Relaxed structures: amorphous As35Ge17Se48

A learned potential made each cell by melting and quenching, and DFT then relaxed it at 0 K.

A cell of the glass, with its volume free (As34Ge17Se47), relaxed in r2SCAN+rVV10:
98
Lattice="14.1652 0 0 0 14.1652 0 0 0 14.1652" pbc="T T T"
Ge 12.388 7.919 0.193
As 5.874 0.304 0.33
Se 5.411 3.729 0.724
Se 0.995 13.609 0.696
Se 4.305 11.465 0.899
As 13.163 0.727 1.117
Se 4.465 7.178 1.331
Se 7.624 10.317 1.348
Se 13.942 6.613 1.46
Se 10.684 7.72 1.844
As 11.761 5.508 1.877
Se 7.346 -0.001 2.216
Se 13.907 2.753 2.219
Se 10.11 2.242 2.272
As 5.647 10.607 2.73
Se 10.812 12.395 2.756
As 8.196 3.556 3.157
As 6.045 7.154 3.172
Ge 12.769 13.674 3.3
Ge 11.962 2.739 3.658
As 3.379 4.579 3.701
Ge 5.932 12.87 3.677
Se 0.474 12.31 3.781
Se 3.705 13.778 3.794
As 5.752 4.988 4.223
As 4.164 8.347 4.243
As 11.8 5.092 4.367
As 9.357 5.381 4.442
Se 8.79 9.691 4.373
Ge 10.732 11.003 4.642
As 6.941 2.16 4.77
Se 12.558 9.518 4.985
Se 12.379 0.948 5.183
As 2.814 6.489 5.204
As 8.592 0.343 5.252
As 3.451 3.294 5.861
Se 1.683 9.932 5.906
As 13.902 11.342 5.864
As 6.896 12.801 5.918
Se 5.54 9.199 6.035
As 3.023 13.737 6.09
As 9.474 8.241 6.155
Se 1.126 3.446 6.55
As 4.514 5.45 6.633
As 7.131 7.423 6.613
Se 10.477 12.152 6.73
As 3.4 11.346 6.806
As 5.282 0.296 6.862
As 8.929 5.107 6.861
Ge 7.642 3.025 6.951
Se 13.61 6.969 7.257
Se 9.052 1.164 7.498
As 10.974 4.008 7.672
Ge 9.713 10.118 7.79
Ge 1.082 5.378 7.923
Se 6.033 3.305 8.675
As 11.871 6.087 8.717
Se 7.549 10.523 8.732
Se 3.104 5.998 8.782
As 6.63 8.305 8.888
Se 2.393 11.361 8.998
Se 5.59 13.499 9.125
Se 13.191 2.381 9.268
Se 2.195 1.078 9.521
Se 11.332 9.689 9.528
Se 9.841 3.821 9.82
As 13.63 4.664 9.828
Ge 3.348 13.269 10.005
Ge 6.864 1.517 10.132
Se 9.126 12.914 10.051
Se 8.266 7.111 10.165
Ge 11.308 2.157 10.752
Se 1.008 7.819 10.826
Ge 10.357 11.16 11.109
Se 1.985 3.601 11.541
As 1.008 1.39 11.617
As 10.051 0.187 11.749
Se 5.097 2.11 11.746
Se 4.405 6.092 11.799
Se 5.731 9.47 12.097
Ge 7.789 8.265 12.183
Ge 13.118 4.957 12.294
Se 3.159 12.656 12.278
Se 11.748 12.711 12.316
Se 11.611 6.788 12.384
As 0.865 9.748 12.358
Ge 2.23 6.768 12.586
Se 7.044 13.154 12.831
Se 11.98 2.953 12.907
Se 9.463 9.832 12.925
As 2.651 0.59 13.37
As 6.779 2.38 13.435
As 1.088 4.741 13.52
Se 13.045 10.089 13.74
Se 7.868 6.468 13.781
Ge 6.261 11.107 13.753
Ge 5.569 5.876 13.875
Se 2.215 8.657 14.03

A cell of the glass, with its volume free (As36Ge17Se49), relaxed in r2SCAN+rVV10:
102
Lattice="14.3576 0 0 0 14.3576 0 0 0 14.3576" pbc="T T T"
Se 8.877 2.687 0.05
Se 13.303 2.597 0.486
Se 5.307 1.677 0.614
Se 2.142 6.394 0.644
As 8.053 13.094 0.599
Ge 3.021 0.303 0.691
Se 7.649 6.576 0.712
Se 10.45 13.436 0.719
Ge 7.605 1.055 1.221
As 1.071 3.186 1.431
Se 0.199 12.914 1.667
As 11.301 5.075 1.752
Se 14.206 9.148 1.822
As 5.607 9.502 1.908
As 2.181 9.785 1.947
As 9.082 4.037 2.105
As 11.042 7.51 2.054
Se 3.931 12.862 2.066
Se 4.566 5.436 2.178
As 0.527 5.507 2.299
Ge 8.656 7.64 2.58
Se 10.801 11.932 2.564
Se 7.789 9.826 2.845
As 1.943 12 3.103
As 10.161 2.113 3.183
Se 0.419 1.914 3.339
Ge 4.849 7.575 3.287
Ge 12.965 12.506 3.394
Se 7.978 1.098 3.569
Se 4.102 2.246 3.741
As 5.632 4.144 3.917
Se 2.743 8.593 3.937
As 12.343 4.51 4.107
Se 1.721 5.386 4.393
Ge 2.037 3.031 4.642
Se 8.173 6.35 4.559
Se 13.6 10.666 4.761
Se 12.232 6.806 4.903
Se 10.508 3.348 5.208
Se 12.996 14.112 5.175
Ge 6.014 7.445 5.517
As 2.275 14.169 5.572
Se 4.937 5.263 5.944
Se 4.63 13.969 6.042
Se 6.473 10.984 6.06
Se 9.98 9.55 6.156
Se 7.156 2.675 6.498
As 13.418 12.246 6.648
Se 1.811 1.897 6.732
Ge 9.716 7.092 6.69
Ge 13.32 6.145 6.937
Se 13.488 3.888 6.95
Se 2.612 10.808 6.983
Se 9.729 14.35 7.047
Se 0.987 7.425 7.194
Ge 4.68 11.963 7.267
Ge 8.031 9.789 7.406
As 1.415 12.834 7.504
As 7.678 0.808 7.972
Se 7.637 7.666 8.276
Se 13.33 0.597 8.549
As 6.747 3.916 8.509
Ge 11.012 1.217 8.617
Se 10.303 3.469 8.637
Se 12.148 7.282 8.707
As 14.043 8.805 8.678
As 3.262 4.128 8.997
As 4.982 2.382 9.355
Se 8.386 11.295 9.362
Se 5.006 12.609 9.555
As 8.399 2.504 9.76
As 1.597 2.581 9.922
As 0.017 4.491 9.895
As 3.116 7.853 9.969
Se 12.483 11.484 10.232
As 9.814 9.452 10.309
As 6.1 10.647 10.295
Ge 12.665 13.826 10.558
As 0.764 7.825 10.716
Se 10.499 0.377 10.829
As 3.586 5.602 10.969
Se 12.659 3.373 11.171
As 8.091 8.315 11.602
Se 5.59 2.725 11.668
As 1.281 5.399 11.886
As 10.704 11.214 11.873
Se 10.014 6.944 12.13
Se 3.543 8.986 12.106
Se 1.998 2.903 12.368
As 1.198 9.563 12.425
Se 14.095 14.147 12.401
As 7.573 13.434 12.536
Se 3.502 13.815 12.639
Ge 14.046 2.169 12.655
As 6.157 11.388 12.657
Ge 5.524 0.591 12.789
Se 13.118 6.511 13.474
As 7.905 9.827 13.546
Se 11.963 10.172 13.632
Ge 11.227 7.914 13.951
Ge 0.494 7.954 14.229
As 6.151 8.24 14.261

A cell of the glass, with its volume free (As34Ge17Se47), relaxed in r2SCAN+rVV10:
98
Lattice="14.1914 0 0 0 14.1914 0 0 0 14.1914" pbc="T T T"
Ge 3.964 6.397 0.089
As 8.952 4.197 0.397
As 0.629 9.03 0.36
As 1.853 13.006 0.484
Se 3.223 4.258 0.758
Se 6.291 6.447 0.862
As 5.177 2.87 1.062
Ge 2.754 8.2 1.33
As 0.375 2.327 1.397
As 12.191 10.696 1.369
Se 4.434 9.919 1.613
As 0.441 11.237 1.612
Se 5.14 13.725 2.373
As 11.779 3.77 2.516
Se 12.875 8.655 2.47
As 12.583 1.401 2.648
Se 2.21 1.902 2.802
As 2.398 13.67 2.837
Se 6.007 3.414 3.234
Se 13.719 5.126 3.23
Se 9.619 7.33 3.196
Se 11.175 11.862 3.187
Se 2.364 7.147 3.427
Ge 5.747 1.133 3.934
As 4.614 10.084 3.986
As 2.158 10.923 3.995
As 4.609 7.614 4.156
Ge 0.154 13.328 4.236
Ge 14.063 9.677 4.343
Se 10.358 3.663 4.441
As 7.475 12.327 4.36
Se 7.977 0.509 4.545
As 8.136 8.715 4.479
Se 13.242 1.217 4.934
Ge 10.623 5.99 4.921
As 12.686 11.669 5.044
As 13.033 5.762 5.457
Se 4.165 1.095 5.734
As 7.392 6.64 5.673
As 9.461 12.02 5.89
Se 1.732 12.354 5.918
Se 13.997 7.872 6.007
Se 9.593 9.617 6.155
Se 5.973 12.001 6.236
As 4.001 7.17 6.544
Se 3.088 9.377 6.782
Se 9.413 6.329 6.94
Se 1.422 3.23 7.079
As 5.317 2.638 7.152
Se 6.186 7.625 7.494
As 7.817 12.355 7.708
As 8.275 0.605 7.817
As 3.42 3.879 8.318
As 10.133 3.414 8.631
As 5.937 0.773 8.71
Se 13.004 0.917 8.72
As 12.154 4.883 8.657
Se 2.396 0.219 8.817
Ge 13.954 3.116 8.862
Se 11.988 9.021 8.866
Ge 2.746 9.261 9.086
As 10.711 10.985 9.343
Se 1.337 11.235 9.403
Se 1.442 7.361 9.589
As 8.398 10.026 9.571
As 4.992 11.865 9.674
Ge 11.063 1.563 9.9
Se 9.374 14.08 9.887
Ge 2.767 2.263 10.032
Se 6.733 4.401 10.066
Se 8.773 7.729 10.279
Se 4.691 9.551 10.393
As 9.078 4.618 10.504
As 2.798 12.817 10.568
Ge 6.256 2.141 10.708
Ge 11.169 7.759 10.697
Se 0.861 3.349 10.946
Se 12.233 5.649 10.966
Ge 0.022 9.994 11.28
Se 6.101 12.571 11.699
Ge 7.919 11.004 11.829
Ge 11.261 11.149 11.764
Se 4.176 1.949 11.888
Se 4.249 6.502 11.904
Ge 2.027 7.32 11.913
Se 13.336 12.19 12.07
Se 11.475 1.986 12.224
Ge 9.374 3.069 12.428
Se 7.547 1.522 12.617
Se 11.433 8.938 12.731
Se 2.201 9.711 12.675
As 7.478 7.212 12.851
Se 9.588 12.34 12.916
Se 0.701 6.189 13.359
Se 7.301 9.474 13.573
As 6.592 4.292 13.798
Se 0.615 0.676 13.866
Se 9.586 6.431 13.863

A cell of the glass, with its volume free (As36Ge17Se49), relaxed in r2SCAN+rVV10:
102
Lattice="14.2912 0 0 0 14.2912 0 0 0 14.2912" pbc="T T T"
As 10.029 7.2 0.193
Se 8.015 5.846 0.438
As 6.562 12.546 0.532
As 13.244 5.882 0.609
Ge 4.185 0.863 0.803
Se 14.198 2.123 0.844
Se 3.612 3.26 0.753
Se 1.314 5.755 1.051
Se 7.589 1.584 1.521
As 5.635 10.462 1.635
Se 2.209 14.193 1.74
As 7.949 9.549 1.936
As 10.59 3.549 1.981
As 1.844 7.908 2.004
Ge 7.169 7.22 2.169
Se 13.977 8.91 2.199
Ge 0.764 11.055 2.157
As 5.941 14.276 2.272
Se 9.188 12.52 2.355
Se 11.333 1.327 2.46
Se 4.861 6.805 2.601
As 12.714 4.707 2.717
Ge 9.169 0.534 2.936
Se 13.503 12.679 2.941
Se 11.269 6.483 3.545
As 5.386 4.714 3.719
Se 11.064 9.653 3.729
Se 2.532 10.905 3.714
As 2.951 13.335 3.865
Ge 9.884 4.626 4.11
As 7.643 5.714 4.115
Ge 9.82 11.537 4.44
Se 14.031 1.664 4.663
Se 1.674 4.759 4.704
Ge 0.652 13.733 4.672
Se 8.837 0.787 5.264
As 6.609 1.684 5.435
Ge 12.976 11.006 5.361
Se 11.302 12.906 5.611
Se 8.224 10.38 5.725
Ge 10.035 8.646 5.845
As 1.408 2.722 6.028
As 5.653 13.714 6.082
As 4.947 5.281 6.201
Se 3.815 7.404 6.239
Se 14.176 7.783 6.179
Se 10.41 3.998 6.313
As 7.174 6.457 6.395
Ge 1.724 6.313 6.525
Se 3.634 0.434 6.795
Se 0.294 12.759 6.784
Se 3.762 10.891 7.094
Ge 8.33 4.483 7.368
Se 11.596 10.044 7.473
Se 6.918 2.568 7.667
As 14.179 3.596 7.794
Se 7.21 12.943 7.793
Ge 2.494 12.826 8.1
Ge 13.34 8.648 8.247
Se 11.819 0.468 8.302
Se 1.622 5.142 8.571
Se 6.29 8.914 8.695
As 5.109 11.039 9.086
Se 0.603 1.767 9.153
As 10.089 13.473 9.253
Se 9.341 5.183 9.391
Se 0.26 10.33 9.427
As 5.52 5.463 9.586
Se 12.819 6.946 9.819
Se 4.837 0.724 9.929
Se 9.557 9.257 9.946
Ge 6.876 13.984 9.942
As 2.101 8.961 10.051
As 12.753 1.461 10.284
Se 8.892 0.835 10.556
As 7.58 5.942 10.844
As 7.41 8.517 10.819
As 11.527 12.136 10.786
Se 3.372 10.741 10.899
As 4.59 7.254 10.985
Ge 11.258 8.137 11.199
Se 4.851 3.919 11.394
Se 6.864 12.091 11.504
As 13.41 13.62 11.466
As 2.73 5.837 11.831
Se 0.376 3.828 12.152
Se 2.395 0.743 12.287
Se 10.449 6.192 12.309
Se 1.436 7.994 12.336
As 4.799 0.765 12.653
Se 12.443 9.351 12.873
As 4.945 12.597 12.919
As 10.285 12.683 12.859
As 4.832 5.777 13.023
Se 12.247 13.952 13.57
Ge 1.751 2.554 13.681
As 12.91 3.679 13.775
Se 4.965 9.212 13.943
As 8.798 9.306 13.872
Ge 2.541 9.168 14.212
As 10.902 10.646 14.214
Se 1.562 11.333 14.191

A cell of the glass, with its volume free (As34Ge17Se47), relaxed in r2SCAN+rVV10:
98
Lattice="14.0392 0 0 0 14.0392 0 0 0 14.0392" pbc="T T T"
Se 12.795 4.4 0.263
Se 8.961 5.129 0.349
Se 1.705 7.879 0.511
As 8.126 8.786 0.507
Ge 9.882 13.963 0.637
Se 13.344 10.413 0.804
As 1.934 4.226 1.004
Se 6.124 11.509 1.096
Ge 12.3 2.274 1.202
As 4.103 10.261 1.442
As 10.866 10.692 1.372
Se 4.261 3.783 1.549
Se 5.224 7.304 1.618
As 8.993 6.991 1.946
Se 2.474 12.058 1.882
Se 10.244 2.661 2.391
As 13.465 13.22 2.406
Se 11.037 12.791 2.76
Se 13.662 6.765 2.932
Se 13.735 1.507 2.97
As 6.867 6.269 3.082
Se 7.066 0.36 3.16
As 11.647 5.64 3.647
Se 3.317 0.789 3.733
As 7.394 2.636 3.651
Ge 3.72 3.087 3.748
Ge 2.014 11.334 4.083
Se 2.504 8.96 4.199
As 11.628 9.384 4.344
As 11.083 2.082 4.567
Se 6.729 8.125 4.605
Se 1.696 3.854 4.711
As 13.813 12.221 4.721
Ge 0.573 7.757 4.895
As 10.453 7.297 5.025
Se 5.696 11.443 5.085
Se 5.561 3.28 5.287
Se 12.227 4.109 5.403
Se 9.725 10.457 5.425
Ge 6.348 13.754 5.382
Se 8.864 2.528 5.579
As 3.564 12.192 5.808
Se 0.708 0.02 5.972
Ge 1.762 5.856 6.002
Ge 4.192 0.901 6.067
As 13.152 9.16 6.305
Se 10.988 13.625 6.749
Ge 6.529 7.071 6.757
As 4.005 6.321 6.959
As 11.936 7.094 7.017
Se 8.178 5.377 7.136
As 8.162 13.994 7.068
As 2.558 10.649 7.475
As 10.436 11.364 7.502
Ge 13.155 13.856 7.779
Ge 3.896 8.612 7.913
Se 8.095 11.703 7.885
Se 0.837 5.191 8.104
As 10.83 2.54 8.429
Se 6.258 8.776 8.39
Se 10.521 8.17 8.683
Se 13.141 1.938 8.881
Ge 9.443 6.093 9.038
As 6.372 0.721 9.112
As 2.914 5.707 9.231
Se 13.721 12.005 9.242
Se 11.367 4.697 9.411
Se 3.562 11.566 9.459
Se 2.15 1.057 9.74
As 7.618 2.743 9.775
Se 2.553 8.038 9.799
Ge 1.659 12.838 10.3
As 9.868 2.01 10.644
Se 9.819 13.654 10.609
Ge 4.355 1.106 10.777
Se 8.044 6.216 10.95
Ge 7.476 13.569 10.966
Se 6.876 11.3 11.26
Se 4.567 3.405 11.543
Se 13.664 9.162 11.518
Se 0.758 5.578 11.725
As 6.862 3.092 12.1
Se 4.949 8.378 12.206
As 13.876 3.378 12.378
Ge 13.098 11.474 12.373
As 9.971 6.133 12.458
Se 1.355 12.629 12.609
Ge 5.259 11.86 12.918
Se 9.976 8.493 13.026
As 3.48 10.156 13.031
As 4.579 0.176 13.096
As 6.952 0.767 13.05
As 2.558 5.976 13.295
Se 1.689 2.396 13.491
Se 9.963 11.719 13.5
Se 12.022 0.68 13.575
As 6.455 7.199 13.597
As 13.445 8.208 13.659

A cell of the glass, with its volume free (As36Ge17Se49), relaxed in r2SCAN+rVV10:
102
Lattice="14.2958 0 0 0 14.2958 0 0 0 14.2958" pbc="T T T"
Se 5.731 9.976 0.141
Ge 4.586 7.994 0.687
Se 7.178 13.832 0.7
Ge 14.07 2.89 0.802
As 7.6 1.867 0.998
Se 2.071 2.279 1.085
As 10.127 1.775 1.339
Se 13.82 13.923 1.589
Se 10.125 5.481 1.745
Se 5.885 6.333 1.827
Ge 11.714 12.795 1.829
As 12.561 5.664 1.911
As 2.882 12.318 1.998
Se 2.947 9.027 2.133
Se 1.961 5.92 2.213
Ge 4.783 10.719 2.347
Se 8.687 10.852 2.266
As 12.361 10.506 2.579
Ge 8.3 13.15 2.673
Se 4.217 14.166 2.861
Ge 9.788 3.524 3.047
As 13.137 3.475 2.968
As 10.355 0.082 3.125
Ge 4.111 5.668 3.27
As 2.361 2.31 3.532
Se 4.509 3.329 3.511
Ge 0.979 4.343 3.729
Se 7.596 3.316 3.98
Se 14.12 10.939 4.13
Se 9.063 8.314 4.242
As 10.936 9.778 4.534
Ge 1.994 7.902 4.628
Ge 5.063 13.107 4.808
Se 7.43 13.492 4.85
Se 4.54 10.821 5.102
Se 1.459 13.638 5.068
Se 10.932 3.493 5.152
Se 4.156 6.935 5.257
As 13.485 12.853 5.541
Se 0.47 5.541 5.77
Ge 8.727 3.601 6.046
As 10.362 11.641 6.025
As 12.63 8.751 6.092
Se 11.622 6.632 6.443
Ge 9.355 7.267 6.388
As 8.111 10.627 6.551
Se 2.821 2.921 6.668
Se 1.631 9.396 6.729
Se 4.762 0.082 6.799
Ge 2.44 0.567 6.855
Se 7.818 5.59 6.982
Se 13.472 2.321 7.128
As 3.396 10.863 7.355
Se 8.438 1.781 7.569
As 0.874 3.99 7.595
As 11.64 10.371 7.756
As 13.682 11.823 7.814
Se 5.085 9.277 8.04
Se 8.795 8.834 8.07
Se 7.671 12.31 8.261
Se 12.202 13.546 8.716
Se 3.721 5.983 8.883
Ge 13.877 0.912 8.985
Se 1.737 14.198 9.005
As 0.74 7.26 9.374
Ge 8.662 2.919 9.667
Se 10.546 4.344 9.72
Se 12.707 7.782 9.696
Se 6.512 3.959 9.834
Ge 3.872 8.239 9.781
As 7.508 10.846 10.14
As 1.721 9.443 10.163
As 5.771 14.291 10.475
As 2.872 4.466 10.557
Se 4.192 12.494 10.607
Se 13.614 2.098 11.008
Se 9.667 11.446 11.093
Se 0.877 5.689 11.222
As 12.76 9.618 11.266
Se 8.855 1.317 11.436
As 10.329 9.154 11.506
As 8.7 6.401 11.555
Se 5.347 8.233 11.616
Se 14.288 12.767 11.716
As 6.273 12.27 11.763
As 6.569 4.689 12.11
As 10.365 4.878 12.08
Se 5.07 1.246 12.443
As 0.686 0.67 12.464
As 1.699 9.426 12.693
Ge 7.192 2.324 12.843
As 4.128 4.678 12.753
As 3.624 7.081 12.88
Se 13.784 8.567 13.17
As 0.951 11.628 13.634
Se 8.218 7.422 13.71
Se 11.008 12.372 13.897
Se 3.073 12.739 13.935
As 13.04 0.942 13.994
As 10.139 8.877 13.967
Se 13.522 5.003 14.078
As 8.942 11.081 14.146
